Relaxed structures from a DFT study of an adlayer of SiF on Ir(111)

They can include metastable forms and reference structures, such as a clean host or a free molecule. Learned potentials proposed many of the starting structures, and made any amorphous part.

A slab (F15Ir96Si15), relaxed in rev-vdW-DF2 with the first 64 atoms held:
126
Lattice="10.9144 0 0 -5.4572 9.4522 0 0 0 27.5" pbc="T T F"
Ir 1.364 0.788 6
Ir 4.093 0.788 6
Ir 6.822 0.788 6
Ir 9.55 0.788 6
Ir 0 3.151 6
Ir 2.729 3.151 6
Ir 5.457 3.151 6
Ir 8.186 3.151 6
Ir -1.364 5.514 6
Ir 1.364 5.514 6
Ir 4.093 5.514 6
Ir 6.822 5.514 6
Ir -2.729 7.877 6
Ir 0 7.877 6
Ir 2.729 7.877 6
Ir 5.457 7.877 6
Ir 0 0 8.228
Ir 2.729 0 8.228
Ir 5.457 0 8.228
Ir 8.186 0 8.228
Ir -1.364 2.363 8.228
Ir 1.364 2.363 8.228
Ir 4.093 2.363 8.228
Ir 6.822 2.363 8.228
Ir -2.729 4.726 8.228
Ir 0 4.726 8.228
Ir 2.729 4.726 8.228
Ir 5.457 4.726 8.228
Ir -4.093 7.089 8.228
Ir -1.364 7.089 8.228
Ir 1.364 7.089 8.228
Ir 4.093 7.089 8.228
Ir 0 1.575 10.456
Ir 2.729 1.575 10.456
Ir 5.457 1.575 10.456
Ir 8.186 1.575 10.456
Ir -1.364 3.938 10.456
Ir 1.364 3.938 10.456
Ir 4.093 3.938 10.456
Ir 6.822 3.938 10.456
Ir -2.729 6.301 10.456
Ir 0 6.301 10.456
Ir 2.729 6.301 10.456
Ir 5.457 6.301 10.456
Ir -4.093 8.665 10.456
Ir -1.364 8.665 10.456
Ir 1.364 8.665 10.456
Ir 4.093 8.665 10.456
Ir 1.364 0.788 12.684
Ir 4.093 0.788 12.684
Ir 6.822 0.788 12.684
Ir 9.55 0.788 12.684
Ir 0 3.151 12.684
Ir 2.729 3.151 12.684
Ir 5.457 3.151 12.684
Ir 8.186 3.151 12.684
Ir -1.364 5.514 12.684
Ir 1.364 5.514 12.684
Ir 4.093 5.514 12.684
Ir 6.822 5.514 12.684
Ir -2.729 7.877 12.684
Ir 0 7.877 12.684
Ir 2.729 7.877 12.684
Ir 5.457 7.877 12.684
Ir 2.73 4.726 14.758
Ir 1.371 2.344 14.875
Ir 4.087 2.342 14.875
Ir -1.344 2.374 14.881
Ir 6.812 2.369 14.886
Ir -2.727 4.745 14.926
Ir -0.01 4.739 14.879
Ir 5.473 4.741 14.875
Ir 1.348 7.091 14.878
Ir 4.112 7.093 14.875
Ir -5.442 9.443 14.93
Ir -0.016 9.441 14.926
Ir 2.729 9.43 14.881
Ir 2.731 0.002 14.954
Ir -1.362 7.088 14.955
Ir 6.821 7.086 14.954
Ir 8.215 1.559 16.997
Ir 1.441 3.964 16.981
Ir 4.054 3.961 16.98
Ir 2.745 6.222 16.981
Ir 0.011 1.614 17.298
Ir 5.499 1.618 17.282
Ir -1.316 3.877 17.293
Ir 6.805 3.881 17.286
Ir 4.065 8.636 17.301
Ir -4.126 8.684 17.344
Ir 1.441 8.652 17.293
Ir 2.748 1.67 17.431
Ir -2.713 6.223 17.359
Ir 0.103 6.242 17.429
Ir 5.384 6.237 17.432
Ir -1.289 8.69 17.359
Si 2.741 0 19.004
Si -4.087 7.078 19.004
Si -1.34 7.075 19.005
Si 5.769 0.167 19.069
Si 10.622 0.172 19.078
Si 1.328 2.606 19.06
Si 4.174 2.598 19.056
Si 8.198 4.373 19.071
Si 0.201 4.544 19.053
Si 5.293 4.538 19.057
Si 1.623 7.006 19.052
Si 3.865 6.999 19.061
Si 8.202 0.195 19.253
Si 7.005 2.258 19.282
Si 9.391 2.254 19.261
F 1.525 2.175 20.596
F 3.97 2.169 20.593
F -2.712 4.885 20.582
F -0.071 4.93 20.589
F 5.559 4.929 20.593
F 4.336 7.046 20.596
F -4.023 7.11 20.579
F -1.399 7.109 20.58
F 1.153 7.05 20.589
F -5.289 9.356 20.58
F -2.711 9.381 20.579
F -0.128 9.358 20.581
F -1.036 2.542 20.792
F 6.532 2.532 20.82
F 2.74 9.08 20.785

A slab (F15Ir96Si15), relaxed in rev-vdW-DF2 with the first 64 atoms held:
126
Lattice="10.9144 0 0 -5.4572 9.4522 0 0 0 27.5" pbc="T T F"
Ir 1.364 0.788 6
Ir 4.093 0.788 6
Ir 6.822 0.788 6
Ir 9.55 0.788 6
Ir 0 3.151 6
Ir 2.729 3.151 6
Ir 5.457 3.151 6
Ir 8.186 3.151 6
Ir -1.364 5.514 6
Ir 1.364 5.514 6
Ir 4.093 5.514 6
Ir 6.822 5.514 6
Ir -2.729 7.877 6
Ir 0 7.877 6
Ir 2.729 7.877 6
Ir 5.457 7.877 6
Ir 0 0 8.228
Ir 2.729 0 8.228
Ir 5.457 0 8.228
Ir 8.186 0 8.228
Ir -1.364 2.363 8.228
Ir 1.364 2.363 8.228
Ir 4.093 2.363 8.228
Ir 6.822 2.363 8.228
Ir -2.729 4.726 8.228
Ir 0 4.726 8.228
Ir 2.729 4.726 8.228
Ir 5.457 4.726 8.228
Ir -4.093 7.089 8.228
Ir -1.364 7.089 8.228
Ir 1.364 7.089 8.228
Ir 4.093 7.089 8.228
Ir 0 1.575 10.456
Ir 2.729 1.575 10.456
Ir 5.457 1.575 10.456
Ir 8.186 1.575 10.456
Ir -1.364 3.938 10.456
Ir 1.364 3.938 10.456
Ir 4.093 3.938 10.456
Ir 6.822 3.938 10.456
Ir -2.729 6.301 10.456
Ir 0 6.301 10.456
Ir 2.729 6.301 10.456
Ir 5.457 6.301 10.456
Ir -4.093 8.665 10.456
Ir -1.364 8.665 10.456
Ir 1.364 8.665 10.456
Ir 4.093 8.665 10.456
Ir 1.364 0.788 12.684
Ir 4.093 0.788 12.684
Ir 6.822 0.788 12.684
Ir 9.55 0.788 12.684
Ir 0 3.151 12.684
Ir 2.729 3.151 12.684
Ir 5.457 3.151 12.684
Ir 8.186 3.151 12.684
Ir -1.364 5.514 12.684
Ir 1.364 5.514 12.684
Ir 4.093 5.514 12.684
Ir 6.822 5.514 12.684
Ir -2.729 7.877 12.684
Ir 0 7.877 12.684
Ir 2.729 7.877 12.684
Ir 5.457 7.877 12.684
Ir 2.733 0.014 14.891
Ir 5.466 0.005 14.894
Ir 8.183 0.007 14.9
Ir -1.36 2.361 14.938
Ir 1.364 2.355 14.909
Ir 4.084 2.359 14.914
Ir 6.825 2.355 14.898
Ir -0.01 4.723 14.892
Ir 2.732 4.686 14.892
Ir 5.453 4.732 14.904
Ir 8.182 4.726 14.881
Ir -4.087 7.082 14.896
Ir -1.365 7.08 14.948
Ir 1.36 7.083 14.901
Ir 4.095 7.075 14.868
Ir -5.438 9.447 14.928
Si 4.094 8.618 16.852
Ir 2.752 6.26 17.047
Ir 6.799 3.925 17.059
Ir 1.394 3.981 17.149
Ir -1.344 8.681 17.128
Ir 5.523 1.575 17.178
Ir -1.347 3.913 17.193
Ir -4.028 8.674 17.171
Ir -0.123 1.408 17.29
Ir 4.125 3.97 17.281
Ir -2.733 6.285 17.253
Ir 0.015 6.401 17.302
Ir 5.356 6.441 17.284
Ir 1.567 8.737 17.252
Ir 2.752 1.578 17.35
Ir 8.153 1.667 17.431
Si 1.235 2.434 18.873
Si 8.055 4.522 18.872
Si 0.008 4.747 18.888
Si 1.775 7.046 18.917
Si 6.778 7.135 18.926
Si 2.678 0.008 19.14
Si 4.233 2.311 19.089
Si 4.557 5.256 19.15
Si 6.698 1.26 19.237
Si -0.793 7.714 19.193
Si 9.58 1.226 19.257
F 5.718 4.831 20.195
F 1.515 0.269 20.303
F 3.544 5.88 20.272
F -1.659 6.875 20.3
F -1.208 2.341 20.448
F 6.805 2.446 20.365
F 1.353 2.692 20.441
F 3.817 3.216 20.407
F 8.254 4.55 20.445
Ir 1.081 8.62 20.423
F 0.126 4.928 20.479
F 6.609 7.194 20.51
Si 4.505 0.443 20.661
Si 3.296 9.056 20.754
F 4.322 8.506 21.846
F 3.997 0.737 22.156
Si 0.803 7.479 22.354
F 1.919 6.727 23.196
F -0.519 7.299 23.213

A slab (F15Ir96Si15), relaxed in rev-vdW-DF2 with the first 64 atoms held:
126
Lattice="10.9144 0 0 -5.4572 9.4522 0 0 0 27.5" pbc="T T F"
Ir 1.364 0.788 6
Ir 4.093 0.788 6
Ir 6.822 0.788 6
Ir 9.55 0.788 6
Ir 0 3.151 6
Ir 2.729 3.151 6
Ir 5.457 3.151 6
Ir 8.186 3.151 6
Ir -1.364 5.514 6
Ir 1.364 5.514 6
Ir 4.093 5.514 6
Ir 6.822 5.514 6
Ir -2.729 7.877 6
Ir 0 7.877 6
Ir 2.729 7.877 6
Ir 5.457 7.877 6
Ir 0 0 8.228
Ir 2.729 0 8.228
Ir 5.457 0 8.228
Ir 8.186 0 8.228
Ir -1.364 2.363 8.228
Ir 1.364 2.363 8.228
Ir 4.093 2.363 8.228
Ir 6.822 2.363 8.228
Ir -2.729 4.726 8.228
Ir 0 4.726 8.228
Ir 2.729 4.726 8.228
Ir 5.457 4.726 8.228
Ir -4.093 7.089 8.228
Ir -1.364 7.089 8.228
Ir 1.364 7.089 8.228
Ir 4.093 7.089 8.228
Ir 0 1.575 10.456
Ir 2.729 1.575 10.456
Ir 5.457 1.575 10.456
Ir 8.186 1.575 10.456
Ir -1.364 3.938 10.456
Ir 1.364 3.938 10.456
Ir 4.093 3.938 10.456
Ir 6.822 3.938 10.456
Ir -2.729 6.301 10.456
Ir 0 6.301 10.456
Ir 2.729 6.301 10.456
Ir 5.457 6.301 10.456
Ir -4.093 8.665 10.456
Ir -1.364 8.665 10.456
Ir 1.364 8.665 10.456
Ir 4.093 8.665 10.456
Ir 1.364 0.788 12.684
Ir 4.093 0.788 12.684
Ir 6.822 0.788 12.684
Ir 9.55 0.788 12.684
Ir 0 3.151 12.684
Ir 2.729 3.151 12.684
Ir 5.457 3.151 12.684
Ir 8.186 3.151 12.684
Ir -1.364 5.514 12.684
Ir 1.364 5.514 12.684
Ir 4.093 5.514 12.684
Ir 6.822 5.514 12.684
Ir -2.729 7.877 12.684
Ir 0 7.877 12.684
Ir 2.729 7.877 12.684
Ir 5.457 7.877 12.684
Ir 1.393 2.342 14.866
Ir 4.104 2.354 14.924
Ir 6.802 2.369 14.863
Ir 9.55 2.36 14.854
Ir -2.723 4.73 14.893
Ir 0.005 4.745 14.896
Ir 2.736 4.719 14.889
Ir 5.466 4.721 14.917
Ir -4.081 7.082 14.918
Ir -1.355 7.092 14.923
Ir 1.362 7.099 14.92
Ir 4.091 7.099 14.904
Ir -5.435 9.442 14.89
Ir -2.703 9.441 14.935
Ir 0.006 9.447 14.928
Ir 2.71 9.442 14.916
Si 0.04 1.598 16.825
Ir 8.149 1.633 17.027
Ir -1.367 3.869 17.037
Ir 1.337 3.856 17.051
Ir 5.452 1.621 17.219
Ir 2.714 6.245 17.176
Ir 5.429 6.336 17.193
Ir -1.364 8.681 17.22
Ir 4.041 3.873 17.269
Ir 6.801 3.994 17.265
Ir -2.778 6.265 17.255
Ir -4.037 8.642 17.287
Ir 4.191 8.897 17.251
Ir 2.613 1.547 17.409
Ir -0.028 6.201 17.393
Ir 1.474 8.697 17.452
Si 4.094 5.484 18.892
Si -1.522 7.129 18.942
Si 5.445 7.891 18.917
Si 5.352 0.129 18.954
Si 6.87 2.471 18.983
Si 0.061 4.278 18.963
Si 1.484 6.953 18.962
Si 8.481 0.192 19.141
Si 3.092 2.945 19.234
Si 1.75 0.455 19.297
Ir 9.408 2.38 19.328
Si 7.586 5.059 19.274
F 6.532 5.778 20.3
F 3.947 2.199 20.407
F 6.306 2.684 20.479
F 3.993 5.572 20.491
F 1.384 6.849 20.549
F -1.459 7.067 20.535
F 5.331 7.94 20.512
F -2.775 9.255 20.456
F -0.018 9.448 20.538
F 2.832 8.913 20.571
Si -0.015 1.371 20.694
Si 1.599 4.05 20.726
Si -2.12 3.843 21.002
F 0.998 2.617 21.581
F -0.94 4.691 21.727
F -0.282 0.6 22.061
F 2.012 4.783 22.072
F 7.942 3.429 22.283

A slab (F15Ir96Si15), relaxed in rev-vdW-DF2 with the first 64 atoms held:
126
Lattice="10.9144 0 0 -5.4572 9.4522 0 0 0 27.5" pbc="T T F"
Ir 1.364 0.788 6
Ir 4.093 0.788 6
Ir 6.822 0.788 6
Ir 9.55 0.788 6
Ir 0 3.151 6
Ir 2.729 3.151 6
Ir 5.457 3.151 6
Ir 8.186 3.151 6
Ir -1.364 5.514 6
Ir 1.364 5.514 6
Ir 4.093 5.514 6
Ir 6.822 5.514 6
Ir -2.729 7.877 6
Ir 0 7.877 6
Ir 2.729 7.877 6
Ir 5.457 7.877 6
Ir 0 0 8.228
Ir 2.729 0 8.228
Ir 5.457 0 8.228
Ir 8.186 0 8.228
Ir -1.364 2.363 8.228
Ir 1.364 2.363 8.228
Ir 4.093 2.363 8.228
Ir 6.822 2.363 8.228
Ir -2.729 4.726 8.228
Ir 0 4.726 8.228
Ir 2.729 4.726 8.228
Ir 5.457 4.726 8.228
Ir -4.093 7.089 8.228
Ir -1.364 7.089 8.228
Ir 1.364 7.089 8.228
Ir 4.093 7.089 8.228
Ir 0 1.575 10.456
Ir 2.729 1.575 10.456
Ir 5.457 1.575 10.456
Ir 8.186 1.575 10.456
Ir -1.364 3.938 10.456
Ir 1.364 3.938 10.456
Ir 4.093 3.938 10.456
Ir 6.822 3.938 10.456
Ir -2.729 6.301 10.456
Ir 0 6.301 10.456
Ir 2.729 6.301 10.456
Ir 5.457 6.301 10.456
Ir -4.093 8.665 10.456
Ir -1.364 8.665 10.456
Ir 1.364 8.665 10.456
Ir 4.093 8.665 10.456
Ir 1.364 0.788 12.684
Ir 4.093 0.788 12.684
Ir 6.822 0.788 12.684
Ir 9.55 0.788 12.684
Ir 0 3.151 12.684
Ir 2.729 3.151 12.684
Ir 5.457 3.151 12.684
Ir 8.186 3.151 12.684
Ir -1.364 5.514 12.684
Ir 1.364 5.514 12.684
Ir 4.093 5.514 12.684
Ir 6.822 5.514 12.684
Ir -2.729 7.877 12.684
Ir 0 7.877 12.684
Ir 2.729 7.877 12.684
Ir 5.457 7.877 12.684
Ir -1.361 7.102 14.836
Ir 0.013 0.008 14.938
Ir 2.71 0.007 14.909
Ir 5.466 0.007 14.893
Ir -1.347 2.379 14.897
Ir 4.09 2.371 14.938
Ir 6.84 2.366 14.866
Ir -2.72 4.712 14.911
Ir -0.008 4.696 14.922
Ir 2.726 4.723 14.919
Ir 5.453 4.708 14.884
Ir -4.097 7.096 14.895
Ir 1.356 7.103 14.904
Ir 4.076 7.095 14.882
Ir 2.708 9.425 14.857
Ir 1.36 2.364 14.957
Ir 8.21 1.523 16.951
Ir -2.698 6.285 17.021
Ir 5.51 1.565 17.133
Ir 0.013 6.322 17.055
Ir 5.429 6.283 17.089
Ir -1.289 8.621 17.106
Ir 4.081 8.661 17.086
Ir 4.161 3.898 17.237
Ir 2.732 6.466 17.174
Ir 6.957 3.905 17.332
Ir 1.393 3.982 17.332
Ir 2.788 1.502 17.356
Ir -0.113 1.577 17.47
Ir -4.142 8.598 17.461
Ir -1.311 4.056 17.718
Ir 1.489 9.071 18.556
Si 7.078 2.045 18.945
Si 5.558 4.721 18.941
Si 2.888 4.861 18.902
Si 1.425 2.346 18.983
Si -2.512 9.117 19.048
Si 6.552 6.908 19.074
Si -0.484 7.505 19.054
Si 4.335 1.668 19.159
Si 0.366 5.162 19.173
Si 5.139 9.35 19.16
Si 9.442 2.355 19.347
Si -2.729 5.244 19.27
Si 2.02 7.033 19.459
Si 8.515 0.201 20.128
F -1.632 6.443 20.125
Si -0.152 9.307 20.322
F 5.626 7.38 20.362
F 0.494 0.343 20.506
F 6.566 2.345 20.475
F 1.585 2.518 20.541
F 4.062 2.559 20.462
F 2.959 4.695 20.497
F 5.423 4.684 20.533
F -2.84 8.757 20.601
F 8.089 4.444 20.672
F 0.183 4.758 20.716
F -0.941 2.614 20.844
F 2.903 7.228 20.826
F 8.286 0.274 21.702
F 0.11 9.381 21.89

A slab (F16Ir96Si16), relaxed in rev-vdW-DF2 with the first 64 atoms held:
128
Lattice="10.9144 0 0 -5.4572 9.4522 0 0 0 27.5" pbc="T T F"
Ir 1.364 0.788 6
Ir 4.093 0.788 6
Ir 6.822 0.788 6
Ir 9.55 0.788 6
Ir 0 3.151 6
Ir 2.729 3.151 6
Ir 5.457 3.151 6
Ir 8.186 3.151 6
Ir -1.364 5.514 6
Ir 1.364 5.514 6
Ir 4.093 5.514 6
Ir 6.822 5.514 6
Ir -2.729 7.877 6
Ir 0 7.877 6
Ir 2.729 7.877 6
Ir 5.457 7.877 6
Ir 0 0 8.228
Ir 2.729 0 8.228
Ir 5.457 0 8.228
Ir 8.186 0 8.228
Ir -1.364 2.363 8.228
Ir 1.364 2.363 8.228
Ir 4.093 2.363 8.228
Ir 6.822 2.363 8.228
Ir -2.729 4.726 8.228
Ir 0 4.726 8.228
Ir 2.729 4.726 8.228
Ir 5.457 4.726 8.228
Ir -4.093 7.089 8.228
Ir -1.364 7.089 8.228
Ir 1.364 7.089 8.228
Ir 4.093 7.089 8.228
Ir 0 1.575 10.456
Ir 2.729 1.575 10.456
Ir 5.457 1.575 10.456
Ir 8.186 1.575 10.456
Ir -1.364 3.938 10.456
Ir 1.364 3.938 10.456
Ir 4.093 3.938 10.456
Ir 6.822 3.938 10.456
Ir -2.729 6.301 10.456
Ir 0 6.301 10.456
Ir 2.729 6.301 10.456
Ir 5.457 6.301 10.456
Ir -4.093 8.665 10.456
Ir -1.364 8.665 10.456
Ir 1.364 8.665 10.456
Ir 4.093 8.665 10.456
Ir 1.364 0.788 12.684
Ir 4.093 0.788 12.684
Ir 6.822 0.788 12.684
Ir 9.55 0.788 12.684
Ir 0 3.151 12.684
Ir 2.729 3.151 12.684
Ir 5.457 3.151 12.684
Ir 8.186 3.151 12.684
Ir -1.364 5.514 12.684
Ir 1.364 5.514 12.684
Ir 4.093 5.514 12.684
Ir 6.822 5.514 12.684
Ir -2.729 7.877 12.684
Ir 0 7.877 12.684
Ir 2.729 7.877 12.684
Ir 5.457 7.877 12.684
Ir 2.736 0.013 14.891
Ir 6.813 2.326 14.876
Ir -1.353 2.36 14.902
Ir 1.359 2.368 14.905
Ir 4.082 2.376 14.9
Ir -2.718 4.721 14.908
Ir 0.008 4.739 14.891
Ir 2.733 4.71 14.932
Ir 5.475 4.701 14.913
Ir -4.081 7.086 14.902
Ir -1.37 7.094 14.905
Ir 1.353 7.102 14.9
Ir 4.084 7.052 14.875
Ir -5.447 9.447 14.908
Ir 0.004 9.436 14.932
Ir 2.747 9.427 14.913
Si 8.231 1.593 16.92
Si 5.502 6.319 16.92
Ir 5.358 1.611 17.174
Ir 2.745 1.653 17.178
Ir 6.951 3.698 17.196
Ir -1.319 3.969 17.172
Ir 1.407 3.974 17.192
Ir 2.63 6.337 17.174
Ir 0.017 6.38 17.179
Ir 4.223 8.425 17.195
Ir -4.048 8.695 17.172
Ir -1.322 8.7 17.192
Ir -0.23 1.527 17.251
Ir -2.959 6.253 17.251
Ir 4.249 4.185 17.351
Ir 1.52 8.911 17.351
Si 2.804 0.095 18.899
Si 1.293 2.38 18.869
Si 0.075 4.821 18.899
Si -1.436 7.106 18.869
Si 8.198 4.701 18.989
Si 5.469 9.427 18.989
Si 5.239 3.005 19.127
Si 2.511 7.731 19.126
Si 6.394 0.739 19.221
Si 3.666 5.465 19.221
Ir 7.409 2.787 19.96
Ir 4.681 7.513 19.959
F 5.419 0.057 20.304
F 4.232 2.667 20.349
F 2.69 4.783 20.305
F 1.505 7.393 20.349
F 2.776 0.099 20.488
F 1.267 2.43 20.46
F 0.048 4.825 20.488
F -1.461 7.157 20.46
Si 8.094 1.409 21.825
Si 6.97 4.273 21.778
Si 5.366 6.136 21.826
Si 4.242 8.999 21.777
F 0.128 0.263 22.282
F -2.601 4.988 22.283
F 6.859 0.714 22.561
F 4.13 5.441 22.562
F 8.907 2.245 22.932
F 6.179 6.972 22.931
F 6.353 3.499 23.04
F 3.626 8.226 23.04

A slab (F16Ir96Si16), relaxed in rev-vdW-DF2 with the first 64 atoms held:
128
Lattice="10.9144 0 0 -5.4572 9.4522 0 0 0 27.5" pbc="T T F"
Ir 1.364 0.788 6
Ir 4.093 0.788 6
Ir 6.822 0.788 6
Ir 9.55 0.788 6
Ir 0 3.151 6
Ir 2.729 3.151 6
Ir 5.457 3.151 6
Ir 8.186 3.151 6
Ir -1.364 5.514 6
Ir 1.364 5.514 6
Ir 4.093 5.514 6
Ir 6.822 5.514 6
Ir -2.729 7.877 6
Ir 0 7.877 6
Ir 2.729 7.877 6
Ir 5.457 7.877 6
Ir 0 0 8.228
Ir 2.729 0 8.228
Ir 5.457 0 8.228
Ir 8.186 0 8.228
Ir -1.364 2.363 8.228
Ir 1.364 2.363 8.228
Ir 4.093 2.363 8.228
Ir 6.822 2.363 8.228
Ir -2.729 4.726 8.228
Ir 0 4.726 8.228
Ir 2.729 4.726 8.228
Ir 5.457 4.726 8.228
Ir -4.093 7.089 8.228
Ir -1.364 7.089 8.228
Ir 1.364 7.089 8.228
Ir 4.093 7.089 8.228
Ir 0 1.575 10.456
Ir 2.729 1.575 10.456
Ir 5.457 1.575 10.456
Ir 8.186 1.575 10.456
Ir -1.364 3.938 10.456
Ir 1.364 3.938 10.456
Ir 4.093 3.938 10.456
Ir 6.822 3.938 10.456
Ir -2.729 6.301 10.456
Ir 0 6.301 10.456
Ir 2.729 6.301 10.456
Ir 5.457 6.301 10.456
Ir -4.093 8.665 10.456
Ir -1.364 8.665 10.456
Ir 1.364 8.665 10.456
Ir 4.093 8.665 10.456
Ir 1.364 0.788 12.684
Ir 4.093 0.788 12.684
Ir 6.822 0.788 12.684
Ir 9.55 0.788 12.684
Ir 0 3.151 12.684
Ir 2.729 3.151 12.684
Ir 5.457 3.151 12.684
Ir 8.186 3.151 12.684
Ir -1.364 5.514 12.684
Ir 1.364 5.514 12.684
Ir 4.093 5.514 12.684
Ir 6.822 5.514 12.684
Ir -2.729 7.877 12.684
Ir 0 7.877 12.684
Ir 2.729 7.877 12.684
Ir 5.457 7.877 12.684
Ir 4.075 7.061 14.836
Ir 2.731 9.442 14.846
Ir 0.04 0.031 14.88
Ir 2.735 0.003 14.938
Ir 5.467 -0.001 14.945
Ir -1.359 2.366 14.927
Ir 1.378 2.36 14.918
Ir 4.1 2.366 14.932
Ir 6.803 2.362 14.912
Ir 0.004 4.712 14.867
Ir 2.729 4.726 14.926
Ir 5.432 4.727 14.885
Ir 8.173 4.733 14.945
Ir -4.059 7.104 14.89
Ir -1.394 7.099 14.882
Ir 1.38 7.066 14.868
Ir 4.155 8.643 16.926
Ir 0.013 6.297 16.961
Ir 5.471 6.368 16.969
Ir 1.536 8.473 17.112
Ir 8.206 1.516 17.198
Ir 2.799 1.626 17.238
Ir -1.382 3.963 17.227
Ir 6.707 3.964 17.217
Ir 1.325 4.016 17.28
Ir -1.274 8.586 17.285
Ir 5.578 1.438 17.429
Ir -0.065 1.534 17.377
Ir 3.951 4.255 17.398
Ir -4.174 8.612 17.519
Ir -2.746 6.291 17.589
Ir 3.175 6.857 18.656
Si 2.856 0.046 18.923
Si 1.36 2.355 18.904
Si 4.247 2.549 18.865
Si 0.085 4.997 19.025
Si 0.297 9.06 19.04
Si 3.01 9.199 18.955
Si 6.954 2.441 19.075
Si 9.335 2.441 19.075
Si 8.084 4.506 19.114
Si 5.155 5.366 19.099
Si -1.049 7.044 19.112
Si 2.463 4.835 19.254
Si 5.33 9.331 19.306
Si 6.708 7.072 19.357
Si 1.254 6.929 20.033
F 4.065 2.382 20.428
Si 4.521 7.403 20.397
F 2.972 0.112 20.491
F 5.412 0.137 20.52
F 7.891 0.054 20.472
F 1.451 2.497 20.474
F -0.368 4.337 20.459
F 5.295 4.588 20.525
F 9.617 2.061 20.615
F 6.621 2.323 20.637
F 0.536 0.37 20.705
F 7.989 4.899 20.671
F -1.399 7.094 20.69
F 2.713 4.482 20.802
F -3.69 7.38 20.859
F 1.395 6.994 21.622
F 4.312 7.282 21.961

A slab (F16Ir96Si16), relaxed in rev-vdW-DF2 with the first 64 atoms held:
128
Lattice="10.9144 0 0 -5.4572 9.4522 0 0 0 27.5" pbc="T T F"
Ir 1.364 0.788 6
Ir 4.093 0.788 6
Ir 6.822 0.788 6
Ir 9.55 0.788 6
Ir 0 3.151 6
Ir 2.729 3.151 6
Ir 5.457 3.151 6
Ir 8.186 3.151 6
Ir -1.364 5.514 6
Ir 1.364 5.514 6
Ir 4.093 5.514 6
Ir 6.822 5.514 6
Ir -2.729 7.877 6
Ir 0 7.877 6
Ir 2.729 7.877 6
Ir 5.457 7.877 6
Ir 0 0 8.228
Ir 2.729 0 8.228
Ir 5.457 0 8.228
Ir 8.186 0 8.228
Ir -1.364 2.363 8.228
Ir 1.364 2.363 8.228
Ir 4.093 2.363 8.228
Ir 6.822 2.363 8.228
Ir -2.729 4.726 8.228
Ir 0 4.726 8.228
Ir 2.729 4.726 8.228
Ir 5.457 4.726 8.228
Ir -4.093 7.089 8.228
Ir -1.364 7.089 8.228
Ir 1.364 7.089 8.228
Ir 4.093 7.089 8.228
Ir 0 1.575 10.456
Ir 2.729 1.575 10.456
Ir 5.457 1.575 10.456
Ir 8.186 1.575 10.456
Ir -1.364 3.938 10.456
Ir 1.364 3.938 10.456
Ir 4.093 3.938 10.456
Ir 6.822 3.938 10.456
Ir -2.729 6.301 10.456
Ir 0 6.301 10.456
Ir 2.729 6.301 10.456
Ir 5.457 6.301 10.456
Ir -4.093 8.665 10.456
Ir -1.364 8.665 10.456
Ir 1.364 8.665 10.456
Ir 4.093 8.665 10.456
Ir 1.364 0.788 12.684
Ir 4.093 0.788 12.684
Ir 6.822 0.788 12.684
Ir 9.55 0.788 12.684
Ir 0 3.151 12.684
Ir 2.729 3.151 12.684
Ir 5.457 3.151 12.684
Ir 8.186 3.151 12.684
Ir -1.364 5.514 12.684
Ir 1.364 5.514 12.684
Ir 4.093 5.514 12.684
Ir 6.822 5.514 12.684
Ir -2.729 7.877 12.684
Ir 0 7.877 12.684
Ir 2.729 7.877 12.684
Ir 5.457 7.877 12.684
Ir 2.73 0 14.775
Ir 5.483 0.015 14.873
Ir 8.189 0.019 14.939
Ir 10.897 0.011 14.877
Ir 1.346 2.373 14.877
Ir 4.118 2.375 14.871
Ir -0.014 4.715 14.939
Ir 2.729 4.704 14.882
Ir 5.473 4.718 14.94
Ir -1.364 7.06 14.873
Ir 1.356 7.094 14.886
Ir 4.112 7.101 14.882
Ir 6.824 7.062 14.872
Ir -1.363 2.363 14.952
Ir 6.825 2.361 14.952
Ir -2.725 4.725 14.952
Ir 2.751 1.505 16.961
Ir 2.755 6.287 16.977
Ir -4.02 8.682 16.961
Ir -1.392 8.681 16.956
Ir 1.451 3.901 17.33
Ir 4.063 3.893 17.308
Ir 0.034 6.354 17.306
Ir 5.482 6.352 17.316
Ir 1.337 8.61 17.313
Ir 4.17 8.611 17.324
Ir 0.095 1.521 17.374
Ir 5.401 1.516 17.388
Ir 8.208 1.493 17.366
Ir -1.281 3.963 17.367
Ir 6.791 3.957 17.354
Ir -2.703 6.382 17.389
Si -1.318 2.337 18.998
Si 6.818 2.341 18.999
Si -2.711 4.742 18.999
Si 3.874 2.046 19.145
Si 1.631 2.067 19.13
Si 0.304 4.886 19.076
Si 5.182 4.881 19.072
Si -3.939 7.433 19.14
Si -1.465 7.433 19.141
Si 2.751 9.111 19.076
Si -5.057 9.377 19.133
Si -0.335 9.362 19.136
Si 2.754 4.894 19.229
Si 1.538 6.99 19.235
Si 3.961 6.985 19.228
Si -2.705 9.439 20.136
F 8.211 0.142 20.588
F 5.77 0.207 20.59
F 10.654 0.202 20.585
F 6.936 2.402 20.566
F 9.489 2.4 20.565
F 1.061 2.488 20.585
F 4.445 2.491 20.593
F -0.109 4.634 20.587
F 5.621 4.633 20.577
F 8.209 4.609 20.566
F -1.386 6.715 20.59
F 6.888 6.722 20.592
F 2.743 4.361 20.763
F 1.086 7.254 20.773
F 4.419 7.257 20.762
F -2.706 9.439 21.732
